Relaxed surfaces of ScO (Pmmn)

Miller indices refer to the conventional cell with roughly a = 3.4 Å, b = 10.1 Å, c = 4.9 Å. A slab's termination, or an adsorbate's site, needn't be the most stable one. Unless it was free, the lattice is the bulk crystal's, which may come from another functional.

A (101) slab (24 O and 24 Sc atoms), relaxed in PBEsol:
48
Lattice="5.964 0 0 0 10.1384 0 0 0 24.6847" pbc="T T F"
O 4.634 6.059 7.469
O 4.634 9.148 7.469
O 1.683 7.604 7.712
Sc 5.369 0.722 8.129
Sc 5.369 4.347 8.129
Sc 5.677 7.604 8.158
Sc 2.278 2.535 8.325
Sc 2.752 6.007 8.258
Sc 2.752 9.201 8.258
O 0.255 2.535 8.553
O 3.514 1.051 8.775
O 3.514 4.018 8.775
O 2.53 6.109 10.312
O 5.732 7.604 10.296
O 2.53 9.099 10.312
Sc 0.33 2.535 10.746
Sc 3.33 0.855 10.879
Sc 3.33 4.215 10.879
Sc 0.616 5.818 10.972
Sc 3.772 7.604 10.997
Sc 0.616 9.39 10.972
O 4.363 2.535 11.606
O 1.428 1.086 11.693
O 1.428 3.983 11.693
O 0.573 6.155 12.992
O 0.573 9.052 12.992
O 3.602 7.604 13.079
Sc 1.384 0.748 13.713
Sc 4.193 2.535 13.687
Sc 1.384 4.321 13.713
Sc 4.635 5.924 13.805
Sc 4.635 9.284 13.805
Sc 1.671 7.604 13.938
O 5.434 1.039 14.372
O 2.232 2.535 14.388
O 5.434 4.03 14.372
O 4.451 6.121 15.91
O 4.451 9.087 15.91
O 1.746 7.604 16.132
Sc 5.213 0.937 16.427
Sc 5.213 4.132 16.427
Sc 5.687 7.604 16.359
Sc 2.288 2.535 16.527
Sc 2.595 5.791 16.556
Sc 2.595 9.416 16.556
O 0.318 2.535 16.973
O 3.331 0.99 17.215
O 3.331 4.079 17.215

A (031) slab (24 O and 24 Sc atoms), relaxed in PBEsol:
48
Lattice="3.4378 0 0 0 17.7916 0 0 0 25.0626" pbc="T T F"
O 0.859 1.497 7.511
O 2.578 4.286 7.774
O 0.859 7.152 7.81
Sc 2.578 2.279 8.236
Sc 2.578 8.16 8.25
Sc 0.859 5.177 8.262
Sc 0.859 17.46 8.306
Sc 0.859 11.261 8.542
O 2.578 12.411 8.665
Sc 2.578 14.453 8.78
O 0.859 15.461 9.144
O 2.578 0.218 9.214
O 0.859 5.422 10.275
O 2.578 8.1 10.286
O 0.859 11.178 10.549
Sc 0.859 9.073 10.929
Sc 2.578 12.274 10.985
Sc 2.578 0.709 11.219
Sc 0.859 3.516 11.231
Sc 2.578 6.192 11.182
Sc 0.859 15.357 11.282
O 2.578 16.474 11.688
O 0.859 1.564 12.015
O 2.578 4.277 12.102
O 0.859 9.51 12.96
O 2.578 12.223 13.047
O 0.859 15.105 13.375
Sc 2.578 10.27 13.832
Sc 0.859 13.078 13.844
Sc 2.578 16.222 13.781
Sc 0.859 7.595 13.881
Sc 0.859 1.513 14.077
Sc 2.578 4.714 14.134
O 2.578 2.609 14.513
O 0.859 5.687 14.776
O 2.578 8.365 14.788
O 0.859 13.569 15.849
O 2.578 16.117 15.918
Sc 0.859 17.125 16.283
O 0.859 1.376 16.397
Sc 2.578 2.526 16.52
Sc 0.859 5.626 16.813
Sc 2.578 8.61 16.801
Sc 0.859 11.508 16.827
Sc 2.578 14.118 16.757
O 2.578 6.635 17.252
O 0.859 9.501 17.289
O 2.578 12.29 17.552

A (021) slab (18 O and 18 Sc atoms), relaxed in PBEsol:
36
Lattice="3.4378 0 0 0 14.0637 0 0 0 24.5531" pbc="T T F"
O 2.578 13.506 7.117
Sc 0.859 12.619 7.46
O 0.859 6.11 8.023
Sc 2.578 1.164 8.292
Sc 0.859 4.167 8.486
O 2.578 8.793 8.771
O 0.859 2.08 8.903
Sc 2.578 6.737 8.876
O 0.859 11.598 9.183
O 2.578 4.556 9.473
Sc 0.859 9.518 9.45
Sc 2.578 12.646 10.172
Sc 0.859 1.417 10.967
O 2.578 2.502 11.545
Sc 2.578 4.568 11.537
O 0.859 9.491 11.493
Sc 0.859 7.4 12.014
O 2.578 12.09 12.121
O 0.859 5.351 12.432
Sc 2.578 10.041 12.539
O 0.859 0.875 13.008
Sc 0.859 12.873 13.016
O 2.578 7.951 13.06
Sc 2.578 1.961 13.586
Sc 0.859 4.795 14.382
Sc 2.578 7.924 15.103
O 0.859 12.885 15.08
O 2.578 5.843 15.37
O 2.578 1.297 15.65
Sc 0.859 10.704 15.677
O 0.859 8.649 15.782
Sc 2.578 13.275 16.067
Sc 0.859 2.213 16.261
O 2.578 11.332 16.53
Sc 2.578 4.822 17.093
O 0.859 3.935 17.436

A (010) slab (12 O and 12 Sc atoms), relaxed in PBEsol with the first 12 atoms held:
24
Lattice="3.4378 0 0 0 4.8735 0 0 0 33.7278" pbc="T T F"
Sc 0.859 0.911 12.519
O 2.578 4.653 12.519
O 0.859 2.396 13.968
Sc 2.578 3.53 14.296
Sc 0.859 1.343 15.811
O 2.578 2.478 16.139
O 0.859 0.22 17.588
Sc 2.578 3.963 17.588
O 2.578 2.478 19.037
Sc 0.859 1.343 19.365
Sc 2.578 3.53 20.88
O 0.859 2.396 21.209
O 0.859 0.132 7.469
Sc 2.578 4.08 7.689
O 2.578 2.449 8.839
Sc 0.859 1.313 9.201
Sc 2.578 3.524 10.757
O 0.859 2.369 11.047
O 2.578 4.667 22.633
Sc 0.859 0.915 22.665
O 0.859 2.511 24.078
Sc 2.578 3.604 24.487
Sc 0.859 1.489 25.842
O 2.578 2.404 26.182
